Relaxed point defects in AgGaTeSe (I212121)

Each is one defect in a periodic cell, named by the atoms that it adds and removes. Nearby atoms may have rearranged, and its site needn't be the most stable one. Unless it was free, the lattice is the bulk crystal's, which may come from another functional.

One Se vacancy (Ag12Ga12Se11Te12, charge +2), loosely relaxed in r2SCAN+rVV10:
47
Lattice="-3.027 -9.4271 -5.7189 3.027 -9.4271 5.7189 -12.1082 0 0" pbc="T T T"
Ag -2.626 -7.837 -4.564
Ag -8.831 -7.898 -4.515
Ga -12.027 -11.118 -4.362
Ga -5.984 -11.068 -4.323
Te -10.734 -9.329 -2.969
Te -4.593 -9.275 -3.02
Te -7.505 -12.56 -2.761
Te -7.544 -6.227 -2.776
Te -13.493 -6.143 -2.823
Te -1.493 -12.313 -2.614
Ga -12.781 -14.529 -1.81
Ag -8.791 -10.49 -1.567
Ga -6.082 -14.244 -1.389
Ga -6.032 -7.812 -1.389
Ag -9.408 -4.648 -1.378
Ga -12.193 -7.885 -1.336
Ag -3.147 -4.632 -1.195
Ag -3.567 -10.892 -1.116
Se -7.543 -15.694 -0.069
Se -1.71 -9.192 -0.106
Se -7.617 -3.054 -0.072
Se -4.538 -13.004 -0.001
Se -10.592 -6.593 0.001
Se -4.54 -6.491 0
Se -10.593 -0.444 -0.001
Se -4.537 -0.417 -0.001
Se -1.536 -15.693 0.057
Se -7.363 -9.194 0.097
Se -1.455 -3.058 0.069
Ag -5.516 -10.892 1.115
Ag -5.931 -4.63 1.195
Ga -8.987 -7.888 1.328
Ga -2.994 -14.246 1.383
Ga -3.044 -7.816 1.382
Ag 0.336 -4.645 1.385
Ag -0.285 -10.491 1.559
Ga -8.408 -14.522 1.789
Te -7.576 -12.317 2.618
Te -1.569 -12.562 2.754
Te -1.534 -6.229 2.773
Te -7.691 -6.149 2.816
Te -10.446 -9.334 2.96
Te -4.482 -9.279 3.015
Ga -3.085 -11.069 4.317
Ga -9.155 -11.12 4.359
Ag -0.239 -7.907 4.503
Ag -6.452 -7.843 4.558

One Se vacancy (Ag12Ga12Se11Te12, charge -2), relaxed in r2SCAN+rVV10:
47
Lattice="-3.027 -9.4271 -5.7189 3.027 -9.4271 5.7189 -12.1082 0 0" pbc="T T T"
Ga -12.156 -10.914 -4.389
Ag -3.062 -7.608 -4.438
Ga -6.104 -10.924 -4.312
Ag -9.205 -7.922 -4.315
Te -13.68 -12.551 -3.098
Te -4.576 -9.357 -2.877
Te -13.373 -6.17 -2.928
Te -7.503 -6.268 -2.843
Te -7.55 -12.536 -2.725
Te -10.629 -9.659 -2.652
Ga -12.143 -7.896 -1.382
Ga -6.048 -14.18 -1.307
Ag -2.954 -10.958 -1.284
Ga -6.065 -7.858 -1.33
Ag -3.028 -4.744 -1.342
Ga -12.048 -13.587 -1.207
Ag -9.764 -12.069 -1.061
Ag -8.971 -4.742 -1.049
Se -1.532 -15.37 -0.152
Se -7.623 -9.238 -0.11
Se -4.54 -12.762 -0.002
Se -10.591 -6.579 -0.005
Se -4.538 -6.49 0
Se -7.456 -2.801 0.036
Se -1.619 -2.801 -0.046
Se -4.537 -0.122 -0.001
Se -10.591 -0.037 -0.001
Se -7.54 -15.375 0.145
Se -1.453 -9.24 0.104
Ag -0.098 -4.736 1.032
Ag -11.416 -12.065 1.063
Ga -9.135 -13.595 1.204
Ga -3.025 -14.178 1.299
Ag -6.124 -10.949 1.283
Ga -3.007 -7.858 1.325
Ag -6.059 -4.745 1.338
Ga -9.042 -7.894 1.375
Te -10.552 -9.658 2.649
Te -1.526 -12.535 2.717
Te -1.566 -6.265 2.831
Te -4.499 -9.352 2.877
Te -7.818 -6.168 2.925
Te -7.501 -12.552 3.09
Ga -2.968 -10.923 4.308
Ag 0.129 -7.92 4.312
Ga -9.022 -10.914 4.383
Ag -6.022 -7.604 4.433

One Se vacancy (Ag12Ga12Se11Te12, charge -1, atomic moments summing to 0.7 μB), loosely relaxed in r2SCAN+rVV10:
47
Lattice="-3.027 -9.4271 -5.7189 3.027 -9.4271 5.7189 -12.1082 0 0" pbc="T T T"
Ag -3.051 -7.662 -4.472
Ga -12.119 -10.931 -4.374
Ga -6.096 -10.93 -4.305
Ag -9.16 -7.925 -4.315
Te -13.631 -12.528 -2.987
Te -4.595 -9.346 -2.869
Te -13.437 -6.176 -2.942
Te -7.49 -6.248 -2.855
Te -7.54 -12.523 -2.717
Te -10.607 -9.646 -2.633
Ga -12.13 -7.861 -1.385
Ga -6.056 -14.166 -1.304
Ag -2.993 -10.917 -1.25
Ga -6.069 -7.827 -1.321
Ag -3.041 -4.697 -1.322
Ga -12.027 -13.712 -1.197
Ag -9.776 -12.102 -1.058
Ag -9.032 -4.705 -1.129
Se -1.514 -15.387 -0.144
Se -7.633 -9.196 -0.094
Se -4.538 -12.758 -0.001
Se -10.591 -6.536 -0.004
Se -4.537 -6.455 -0.002
Se -7.495 -2.847 -0.009
Se -1.579 -2.846 0
Se -10.592 -0.116 -0.002
Se -4.537 -0.15 -0.002
Se -7.56 -15.388 0.137
Se -1.444 -9.198 0.087
Ag -11.406 -12.095 1.053
Ag -0.041 -4.704 1.121
Ga -9.156 -13.714 1.191
Ag -6.089 -10.915 1.246
Ga -3.015 -14.164 1.298
Ga -3.007 -7.83 1.316
Ag -6.039 -4.699 1.316
Ga -9.052 -7.859 1.381
Te -10.578 -9.643 2.629
Te -1.534 -12.518 2.71
Te -1.583 -6.246 2.844
Te -4.482 -9.349 2.865
Te -7.744 -6.175 2.941
Te -7.551 -12.532 2.98
Ga -2.977 -10.928 4.3
Ag 0.08 -7.923 4.311
Ga -9.061 -10.931 4.366
Ag -6.026 -7.664 4.471

One Te vacancy (Ag12Ga12Se12Te11, charge +2), loosely relaxed in r2SCAN+rVV10:
47
Lattice="-3.027 -9.4271 -5.7189 3.027 -9.4271 5.7189 -12.1082 0 0" pbc="T T T"
Ag -2.964 -7.932 -4.601
Ga -5.995 -11.078 -4.381
Te -4.68 -9.342 -2.96
Te -13.531 -6.352 -2.953
Te -7.505 -12.541 -2.841
Te -7.59 -6.138 -2.759
Te -1.444 -12.364 -2.658
Ga -6.098 -14.188 -1.402
Ga -6.145 -7.823 -1.411
Ag -3.111 -4.74 -1.357
Ga -12.161 -14.159 -1.349
Ag -3.37 -10.837 -1.127
Ag -9.125 -4.339 -1.136
Ga -12.367 -7.447 -0.964
Ag -8.797 -11.225 -0.827
Se -4.466 -6.634 -0.093
Se -10.609 -0.397 -0.083
Se -7.541 -15.59 -0.016
Se -1.525 -15.535 0.02
Se -10.591 -12.89 0.046
Se -4.533 -12.905 -0.038
Se -1.479 -9.227 0.012
Se -7.618 -9.132 0.019
Se -10.471 -6.439 -0.012
Se -1.511 -3.021 -0.047
Se -4.589 -0.372 0.032
Se -7.32 -2.968 0.179
Ag -5.495 -17.008 0.893
Ga -9.434 -2.225 0.881
Ag -5.936 -10.959 1.05
Ag 0.182 -10.95 1.226
Ag -5.765 -4.915 1.307
Ag 0.217 -4.575 1.292
Ga -8.974 -14.187 1.351
Ga -3.006 -14.166 1.39
Ga -3.019 -7.902 1.411
Ga -9.091 -7.852 1.468
Te -7.637 -12.464 2.754
Te -1.552 -12.508 2.754
Te -1.56 -6.222 2.775
Te -4.542 -9.417 2.879
Te -7.635 -6.22 2.859
Te 1.473 -9.303 2.961
Ga -9.216 -11.027 4.263
Ga -3.053 -11.02 4.265
Ag -6.197 -7.86 4.512
Ag -0.283 -7.797 4.616

One Te vacancy (Ag12Ga12Se12Te11, charge -2), loosely relaxed in r2SCAN+rVV10:
47
Lattice="-3.027 -9.4271 -5.7189 3.027 -9.4271 5.7189 -12.1082 0 0" pbc="T T T"
Ag -2.868 -7.722 -4.486
Ga -11.428 -10.603 -4.351
Ga -6.071 -11.033 -4.324
Ag -9.722 -8.622 -4.147
Te -7.663 -6.53 -3.047
Te -4.572 -9.397 -2.902
Te -13.205 -12.276 -2.847
Te -7.657 -12.364 -2.691
Te -13.278 -6.462 -2.725
Ag -9.992 -10.181 -1.749
Ga -12.112 -14.092 -1.363
Ga -6.134 -7.903 -1.395
Ag -2.995 -4.853 -1.358
Ag -9.124 -4.849 -1.361
Ga -6.183 -14.126 -1.335
Ag -2.997 -11.001 -1.266
Ga -11.635 -8.244 -1.276
Se -7.522 -3.024 -0.163
Se -1.538 -15.515 -0.072
Se -10.449 -12.823 -0.105
Se -7.718 -9.245 -0.107
Se -4.561 -12.811 -0.025
Se -4.615 -6.543 -0.025
Se -1.558 -2.951 -0.008
Se -4.606 -0.278 0.021
Se -7.491 -15.566 0.143
Se -1.517 -9.193 0.069
Se -10.565 -0.316 0.144
Se -10.602 -6.437 0.179
Ag 0.178 -11.019 1.15
Ag -6.05 -10.892 1.236
Ga -3.106 -14.246 1.317
Ga -3.035 -7.856 1.344
Ag -5.953 -4.607 1.279
Ga -9.08 -14.183 1.41
Ga -9.028 -7.8 1.397
Ag 0.217 -4.421 1.407
Te -1.524 -12.672 2.721
Te -1.64 -6.123 2.778
Te -7.638 -12.529 2.864
Te -10.511 -9.404 2.891
Te -4.462 -9.4 2.929
Te -7.556 -6.262 2.899
Ga -2.97 -11.125 4.272
Ga -9.06 -10.96 4.436
Ag -0.189 -7.853 4.377
Ag -6.145 -7.877 4.627

One Te vacancy (Ag12Ga12Se12Te11, charge +1, atomic moments summing to 0.7 μB), loosely relaxed in r2SCAN+rVV10:
47
Lattice="-3.027 -9.4271 -5.7189 3.027 -9.4271 5.7189 -12.1082 0 0" pbc="T T T"
Ag -3.149 -7.781 -4.568
Ga -5.99 -11.069 -4.41
Te -13.204 -6.673 -3.142
Te -7.476 -12.553 -2.864
Te -4.671 -9.365 -2.946
Te -1.495 -12.475 -2.756
Te -7.577 -6.129 -2.774
Ag -2.765 -5.1 -1.482
Ga -12.11 -14.125 -1.372
Ga -6.024 -14.143 -1.399
Ga -6.128 -7.823 -1.403
Ag -3.227 -10.832 -1.173
Ag -9.079 -4.32 -1.076
Ag -8.778 -11.171 -0.912
Ga -0.69 -6.832 -0.484
Se -10.352 -6.524 -0.197
Se -7.536 -15.469 -0.055
Se -1.584 -15.442 -0.066
Se -4.484 -6.62 -0.066
Se -1.527 -3.003 -0.104
Se -10.629 -12.761 0.026
Se -4.494 -12.819 -0.028
Se -7.579 -9.127 0.039
Se -1.527 -9.135 -0.004
Se -10.682 -0.374 0.006
Se -4.589 -0.329 0.051
Se -7.274 -2.926 0.231
Ga -9.491 -2.295 0.768
Ag -5.567 -16.964 0.866
Ag -5.996 -10.982 1.116
Ag 0.178 -4.745 1.18
Ga -9.075 -14.144 1.326
Ag -0.044 -10.919 1.262
Ga -2.997 -14.118 1.401
Ga -3.096 -8.003 1.43
Ga -9.101 -7.785 1.423
Ag -5.838 -4.946 1.362
Te -7.667 -12.505 2.786
Te -1.6 -6.287 2.779
Te -1.441 -12.665 2.893
Te 1.483 -9.315 2.882
Te -7.605 -6.303 2.948
Te -4.557 -9.499 2.964
Ga -2.965 -11.07 4.281
Ga -9.203 -10.981 4.259
Ag -6.142 -7.915 4.633
Ag -0.209 -7.834 4.567

One Te vacancy (Ag12Ga12Se12Te11, charge -1, atomic moments summing to 0.7 μB), loosely relaxed in r2SCAN+rVV10:
47
Lattice="-3.027 -9.4271 -5.7189 3.027 -9.4271 5.7189 -12.1082 0 0" pbc="T T T"
Ag -2.884 -7.741 -4.481
Ga -6.085 -11.019 -4.313
Ga -11.522 -10.717 -4.24
Ag -9.754 -8.619 -4.123
Te -7.663 -6.495 -3.015
Te -4.586 -9.389 -2.902
Te -13.259 -12.355 -2.844
Te -13.323 -6.401 -2.751
Te -7.646 -12.386 -2.695
Ag -10 -10.13 -1.827
Ga -11.707 -8.121 -1.381
Ga -6.148 -7.908 -1.392
Ga -12.088 -14.129 -1.348
Ga -6.168 -14.143 -1.338
Ag -3.048 -11.03 -1.298
Ag -9.099 -4.822 -1.299
Ag -3.03 -4.831 -1.319
Se -1.533 -15.516 -0.054
Se -10.458 -12.795 -0.108
Se -7.77 -9.274 -0.135
Se -7.513 -2.982 -0.099
Se -4.563 -12.826 -0.019
Se -1.459 -9.226 -0.033
Se -4.598 -6.579 -0.017
Se -1.561 -2.924 -0.002
Se -10.596 -6.483 0.148
Se -4.65 -0.24 0.058
Se -7.488 -15.567 0.155
Se -10.49 -0.282 0.162
Ag 0.176 -10.985 1.169
Ag -6.068 -10.898 1.206
Ga -3.092 -14.236 1.335
Ga -2.96 -7.869 1.31
Ag -5.923 -4.63 1.266
Ag 0.191 -4.465 1.346
Ga -9.055 -14.137 1.393
Ga -9.037 -7.842 1.416
Te -1.523 -12.651 2.746
Te -1.615 -6.139 2.772
Te -7.606 -12.521 2.891
Te -4.424 -9.414 2.856
Te -7.545 -6.282 2.88
Te -10.507 -9.406 2.95
Ga -2.974 -11.094 4.282
Ag -0.199 -7.849 4.405
Ga -9.022 -10.961 4.472
Ag -6.061 -7.88 4.578

One Ag vacancy (Ag11Ga12Se12Te12, charge -1), relaxed in r2SCAN+rVV10:
47
Lattice="-3.027 -9.4271 -5.7189 3.027 -9.4271 5.7189 -12.1082 0 0" pbc="T T T"
Ag -8.921 -7.816 -4.501
Ga -12.087 -11.038 -4.38
Ga -5.955 -10.998 -4.342
Te -4.523 -9.223 -3.098
Te -13.674 -6.459 -3.035
Te -10.656 -9.391 -2.922
Te -13.56 -12.51 -2.776
Te -7.467 -12.487 -2.804
Te -7.51 -6.196 -2.798
Ga -6.092 -14.174 -1.362
Ga -12.197 -7.865 -1.424
Ga -6.044 -7.902 -1.442
Ag -3.054 -4.793 -1.384
Ga -12.2 -14.189 -1.32
Ag -3.263 -10.866 -1.326
Ag -9.227 -10.971 -1.216
Ag -9.254 -4.677 -1.201
Se -7.586 -15.54 -0.017
Se -10.592 -12.877 -0.007
Se -4.538 -12.829 -0.038
Se -1.52 -9.262 -0.001
Se -7.543 -9.233 -0.03
Se -10.632 -6.601 -0.01
Se -4.525 -6.586 -0.016
Se -7.544 -2.982 0.013
Se -1.535 -2.994 -0.049
Se -4.511 -0.294 -0.007
Se -1.429 -15.545 0.161
Se -10.697 -0.28 0.157
Ag -5.916 -10.96 1.237
Ag 0.172 -10.955 1.238
Ag 0.133 -4.662 1.228
Ga -2.999 -14.145 1.332
Ag -5.885 -4.71 1.265
Ga -9.111 -14.23 1.398
Ga -9.047 -7.886 1.355
Ga -3.003 -7.899 1.372
Te -7.663 -12.544 2.788
Te -1.579 -12.509 2.805
Te -1.57 -6.254 2.821
Te -7.653 -6.233 2.825
Te -10.502 -9.369 2.949
Te -4.501 -9.364 2.958
Ga -9.062 -11.024 4.4
Ga -3.045 -11.019 4.364
Ag -6.311 -7.89 4.566
Ag -0.052 -7.741 4.581

One Ga vacancy (Ag12Ga11Se12Te12, charge -3), loosely relaxed in r2SCAN+rVV10:
47
Lattice="-3.027 -9.4271 -5.7189 3.027 -9.4271 5.7189 -12.1082 0 0" pbc="T T T"
Ag -8.869 -7.829 -4.704
Ga -12.077 -11.061 -4.357
Ga -6.033 -11.015 -4.359
Ag -2.87 -7.801 -4.397
Te -10.623 -9.346 -3.033
Te -4.651 -9.362 -2.886
Te -7.536 -6.236 -2.9
Te -13.575 -12.528 -2.792
Te -7.5 -12.496 -2.783
Te -13.529 -6.201 -2.707
Ga -12.132 -14.192 -1.377
Ga -5.927 -14.14 -1.423
Ga -12.139 -8.01 -1.338
Ga -6.085 -7.756 -1.319
Ag -9.248 -4.69 -1.274
Ag -9.272 -10.937 -1.247
Ag -3.03 -10.809 -1.148
Ag -3.423 -4.806 -1.068
Se -7.563 -15.471 -0.062
Se -4.512 -0.378 -0.104
Se -1.518 -15.547 -0.007
Se -10.597 -12.882 0.008
Se -4.515 -12.765 0.03
Se -7.601 -9.233 -0.021
Se -10.588 -6.585 -0.011
Se -1.523 -2.999 0.012
Se -10.606 -0.299 0.02
Se -1.464 -9.136 0.106
Se -4.508 -6.817 0.145
Se -7.572 -3.06 0.054
Ag 0.118 -10.924 1.122
Ag -5.707 -4.744 1.102
Ga -2.977 -14.118 1.349
Ga -9.036 -14.206 1.378
Ag -5.866 -10.82 1.378
Ga -9.049 -7.87 1.375
Ag 0.042 -4.812 1.414
Te -1.832 -6.319 2.669
Te -7.653 -12.47 2.777
Te -1.555 -12.538 2.839
Te -4.222 -9.274 2.832
Te -7.581 -6.234 2.807
Te 1.545 -9.345 2.946
Ga -3.214 -11.049 4.297
Ga -9.155 -11.021 4.376
Ag -6.073 -7.98 4.369
Ag -0.288 -7.677 4.415

One Ga vacancy (Ag12Ga11Se12Te12, charge -2, atomic moments summing to 0.7 μB), relaxed in r2SCAN+rVV10:
47
Lattice="-3.027 -9.4271 -5.7189 3.027 -9.4271 5.7189 -12.1082 0 0" pbc="T T T"
Ag -8.888 -7.844 -4.644
Ga -12.082 -11.055 -4.359
Ag -2.862 -7.785 -4.389
Ga -6.007 -11.031 -4.341
Te -10.646 -9.357 -3.001
Te -4.633 -9.363 -2.886
Te -7.533 -6.234 -2.879
Te -13.599 -12.565 -2.822
Te -7.503 -12.521 -2.805
Te -13.529 -6.175 -2.7
Ga -12.13 -14.188 -1.374
Ga -5.982 -14.185 -1.42
Ag -9.251 -10.95 -1.252
Ga -12.178 -8.006 -1.335
Ga -6.071 -7.759 -1.325
Ag -3.002 -10.827 -1.176
Ag -9.237 -4.704 -1.242
Ag -3.44 -4.794 -1.082
Se -4.475 -0.338 -0.07
Se -7.57 -15.504 -0.03
Se -1.517 -15.536 0.006
Se -10.587 -12.877 0.006
Se -4.512 -12.791 -0.021
Se -7.581 -9.236 -0.02
Se -10.595 -6.607 -0.005
Se -7.563 -2.988 -0.002
Se -1.518 -3.03 0.019
Se -10.608 -0.287 0.024
Se -1.486 -9.151 0.121
Se -4.507 -6.802 0.144
Ag -5.748 -4.72 1.045
Ag 0.123 -10.925 1.125
Ag -5.813 -10.816 1.305
Ga -9.023 -14.181 1.386
Ga -2.994 -14.115 1.356
Ga -9.041 -7.89 1.388
Ag 0.027 -4.878 1.367
Te -1.901 -6.456 2.674
Te -7.602 -12.455 2.786
Te -1.564 -12.511 2.824
Te -7.589 -6.207 2.776
Te -4.256 -9.172 2.856
Te 1.554 -9.368 2.951
Ga -3.134 -10.97 4.3
Ga -9.139 -11.037 4.382
Ag -6.152 -7.922 4.417
Ag -0.245 -7.677 4.423

One interstitial Se atom (Ag12Ga12Se13Te12, charge -2), relaxed in r2SCAN+rVV10:
49
Lattice="-3.027 -9.4271 -5.7189 3.027 -9.4271 5.7189 -12.1082 0 0" pbc="T T T"
Ga -6.246 -11.347 -4.55
Ag -3.072 -7.842 -4.355
Ag -8.764 -7.748 -4.374
Ga -12.26 -10.882 -4.298
Te -4.705 -9.598 -3.036
Te -10.691 -9.296 -2.916
Te -13.59 -6.247 -2.814
Te -1.529 -12.445 -2.664
Te -7.343 -6.213 -2.649
Te -7.391 -12.188 -2.197
Ag -2.802 -4.118 -1.893
Ga -6.179 -14.279 -1.358
Ga -12.192 -14.239 -1.42
Ga -6.027 -8.128 -1.36
Ga -12.165 -7.833 -1.324
Ag -9.257 -4.635 -1.3
Ga -5.838 -1.96 -1.152
Ag -3.401 -10.958 -1.052
Ag -9.622 -10.925 -1.037
Se -1.544 -15.67 -0.103
Se -1.224 -2.842 -0.131
Se -10.634 -13.073 0.048
Se -4.535 -13.121 0.001
Se -7.677 -9.314 0.018
Se -1.438 -9.316 -0.037
Se -4.548 -6.899 -0.025
Se -10.606 -6.502 0
Se -4.543 -0.195 -0.011
Se -10.585 -0.049 -0.008
Se -7.544 -15.67 0.073
Se -4.529 -3.711 0.058
Se -7.861 -2.86 0.101
Ag -5.682 -10.934 1.019
Ag 0.492 -10.844 1.043
Ga -3.078 -8.111 1.341
Ga -9.013 -7.8 1.314
Ag 0.156 -4.607 1.275
Ga -2.891 -14.281 1.35
Ga -8.98 -14.238 1.406
Ag -6.313 -3.967 1.996
Te -1.637 -12.249 2.27
Te -7.531 -12.442 2.64
Te -1.745 -6.203 2.62
Te -7.564 -6.212 2.789
Te -10.468 -9.267 2.917
Te -4.356 -9.609 3.017
Ga -8.911 -10.885 4.279
Ag -6.002 -7.858 4.309
Ag -0.335 -7.747 4.346

One interstitial Se atom (Ag12Ga12Se13Te12, charge -1, atomic moments summing to 0.7 μB), relaxed in r2SCAN+rVV10:
49
Lattice="-3.027 -9.4271 -5.7189 3.027 -9.4271 5.7189 -12.1082 0 0" pbc="T T T"
Ga -6.193 -11.205 -4.542
Ag -3.038 -7.844 -4.396
Ga -12.245 -10.911 -4.291
Ag -8.818 -7.722 -4.332
Te -4.687 -9.548 -3.008
Te -10.677 -9.336 -2.91
Te -13.551 -6.272 -2.839
Te -1.522 -12.451 -2.663
Te -7.376 -6.187 -2.636
Te -7.454 -12.257 -2.312
Ag -2.827 -4.279 -1.73
Ga -6.154 -14.284 -1.369
Ga -12.207 -14.239 -1.397
Ga -6.027 -8.058 -1.356
Ga -12.156 -7.879 -1.328
Ag -9.312 -4.646 -1.277
Ag -3.407 -10.983 -1.078
Ag -9.579 -10.924 -1.002
Se -1.55 -15.662 -0.077
Se -1.237 -2.869 -0.087
Se -7.544 -15.665 0.045
Se -10.631 -13.071 0.043
Se -4.54 -13.1 0.007
Se -7.628 -9.32 0.005
Se -1.477 -9.327 -0.04
Se -4.54 -6.806 -0.025
Se -10.599 -6.556 -0.003
Se -10.596 -0.113 -0.013
Se -4.541 -0.102 -0.011
Se -4.534 -3.555 0.065
Se -7.851 -2.865 0.058
Ag -5.684 -10.942 1.039
Ag 0.437 -10.868 1.032
Ga -3.058 -8.048 1.324
Ga -9.011 -7.851 1.314
Ag 0.234 -4.627 1.259
Ga -2.914 -14.28 1.362
Ga -8.965 -14.232 1.383
Ag -6.318 -4.081 1.87
Te -1.573 -12.327 2.395
Te -7.534 -12.451 2.642
Te -1.707 -6.176 2.605
Te -7.601 -6.242 2.814
Te -10.484 -9.307 2.903
Te -4.366 -9.559 2.98
Ga -8.941 -10.928 4.267
Ag -6.04 -7.872 4.348
Ag -0.282 -7.722 4.302
Ga -2.866 -11.236 4.543

One interstitial Te atom (Ag12Ga12Se12Te13, charge -2), loosely relaxed in r2SCAN+rVV10:
49
Lattice="-3.027 -9.4271 -5.7189 3.027 -9.4271 5.7189 -12.1082 0 0" pbc="T T T"
Ag -8.807 -7.752 -4.588
Ag -2.749 -7.756 -4.439
Ga -12.115 -11.037 -4.263
Ga -5.985 -11.002 -4.276
Te -10.598 -9.376 -3.002
Te -4.676 -9.268 -2.899
Te -13.27 -6.161 -2.88
Te -1.588 -12.397 -2.676
Te -7.482 -12.367 -2.636
Te -7.697 -6.24 -2.607
Ga -5.948 -14.145 -1.516
Ga -12.187 -8.035 -1.391
Ga -6.145 -7.845 -1.175
Ga -12.504 -14.204 -1.141
Ag -9.633 -11.02 -1.063
Ag -3.319 -10.797 -1.069
Se -3.303 -6.967 -1.058
Ag -9.54 -4.68 -1.039
Ag -3.244 -4.449 -1.036
Se -7.4 -15.598 -0.265
Se -7.803 -9.436 0.014
Se -10.619 -6.804 0.048
Se -4.559 -0.386 0.029
Se -10.614 -0.319 0.041
Se -10.63 -13.092 0.073
Se -4.561 -12.876 0.059
Se -1.329 -9.459 0.121
Se -7.695 -3.014 0.058
Se -1.434 -2.987 0.126
Se -1.735 -15.594 0.314
Ag -5.432 -4.135 0.852
Te -5.663 -6.773 1.113
Ag -5.844 -10.809 1.182
Ga -2.991 -7.774 1.179
Ag 0.465 -4.683 1.154
Ga -8.732 -14.257 1.257
Ag 0.4 -11.081 1.264
Ga -9.071 -8.015 1.514
Ga -3.182 -14.181 1.608
Te -1.459 -6.202 2.662
Te -7.555 -12.421 2.792
Te -1.635 -12.495 2.852
Te -4.377 -9.333 2.965
Te -7.99 -6.143 3.005
Te 1.468 -9.391 3.111
Ga -9.129 -11.058 4.38
Ga -3.166 -11.071 4.414
Ag -6.319 -7.821 4.433
Ag -0.34 -7.733 4.624

One interstitial Te atom (Ag12Ga12Se12Te13, charge -1, atomic moments summing to 0.6 μB), relaxed in r2SCAN+rVV10:
49
Lattice="-3.027 -9.4271 -5.7189 3.027 -9.4271 5.7189 -12.1082 0 0" pbc="T T T"
Ag -8.983 -7.742 -4.698
Ga -12.176 -10.964 -4.277
Ag -2.903 -7.821 -4.298
Ga -6.03 -10.9 -4.21
Te -7.518 -12.635 -2.986
Te -10.627 -9.355 -3.004
Te -13.3 -6.206 -2.884
Te -1.54 -12.395 -2.661
Te -4.784 -9.212 -2.69
Te -7.902 -6.239 -2.713
Ga -6.001 -14.16 -1.496
Ag -9.376 -11.216 -1.478
Ga -12.179 -8.065 -1.352
Ga -12.368 -14.214 -1.199
Ga -6.599 -7.946 -1.213
Ag -2.678 -4.474 -1.179
Ag -3.307 -10.838 -1.048
Ag -9.544 -4.655 -0.965
Ag -3.229 -17.131 -0.927
Se -3.271 -6.965 -0.582
Se -7.553 -15.509 -0.239
Se -10.597 -12.963 0.017
Se -7.738 -2.894 0.048
Se -4.575 -0.3 0.043
Se -4.605 -12.876 0.071
Se -1.189 -9.654 0.138
Se -7.912 -9.567 0.05
Se -10.668 -6.795 0.068
Ag -5.227 -4.043 0.103
Se -10.616 -0.171 0.05
Se -1.348 -2.81 0.252
Se -1.622 -15.516 0.359
Te -5.672 -6.61 0.775
Ag -5.85 -10.828 1.244
Ag 0.456 -4.665 1.192
Ga -8.857 -14.135 1.268
Ga -2.509 -8.024 1.385
Ga -9.189 -8.089 1.506
Ga -3.233 -14.238 1.595
Ag 0.286 -11.351 1.61
Te -7.593 -12.425 2.847
Te -7.941 -6.176 2.78
Te -1.324 -6.197 2.847
Te -4.381 -9.199 2.877
Te -1.725 -12.655 3.075
Te 1.416 -9.414 3.156
Ga -9.085 -10.963 4.434
Ga -3.216 -10.934 4.423
Ag -6.366 -7.734 4.393

One interstitial Ga atom (Ag12Ga13Se12Te12, charge +3), loosely relaxed in r2SCAN+rVV10:
49
Lattice="-3.027 -9.4271 -5.7189 3.027 -9.4271 5.7189 -12.1082 0 0" pbc="T T T"
Ag -8.832 -7.758 -4.558
Ag -2.914 -7.833 -4.603
Ga -12.096 -10.991 -4.385
Ga -5.937 -10.977 -4.408
Te -10.615 -9.334 -3.052
Te -13.606 -12.563 -2.913
Te -4.581 -9.333 -2.922
Te -1.546 -6.282 -2.814
Te -7.425 -12.392 -2.729
Te -7.537 -6.188 -2.746
Ga -12.118 -7.911 -1.493
Ga -6.15 -7.906 -1.392
Ga -12.233 -14.105 -1.329
Ag -3.145 -10.997 -1.33
Ag -9.356 -10.918 -1.254
Ag -9.34 -4.705 -1.181
Ga -6.028 -13.943 -1.131
Ag -3.135 -4.734 -1.111
Se -10.579 -12.894 -0.056
Se -1.335 -9.441 -0.127
Se -10.552 -0.228 -0.092
Se -7.545 -15.475 0
Se -1.588 -15.55 -0.041
Se -7.591 -9.304 -0.034
Se -10.682 -6.623 -0.01
Se -7.611 -2.993 -0.014
Se -1.468 -2.948 0.002
Se -4.518 -0.306 0.004
Se -4.412 -12.771 0.126
Se -4.5 -6.709 0.093
Ag -6.021 -10.99 1.234
Ga -2.836 -8.19 1.182
Ag 0.026 -4.797 1.226
Ag 0.276 -11.043 1.279
Ga -9.135 -7.988 1.263
Ga -9.132 -14.18 1.409
Ga -2.929 -14.203 1.464
Ag -6.114 -4.444 1.524
Ga -4.726 -6.26 2.731
Te -7.678 -12.537 2.802
Te -4.358 -9.541 2.842
Te -7.777 -6.284 2.783
Te -1.858 -6.219 2.767
Te -1.481 -12.554 2.854
Te 1.509 -9.301 2.953
Ag -6.089 -7.949 4.23
Ga -9.135 -10.982 4.301
Ga -2.972 -11.13 4.427
Ag -0.32 -7.732 4.458
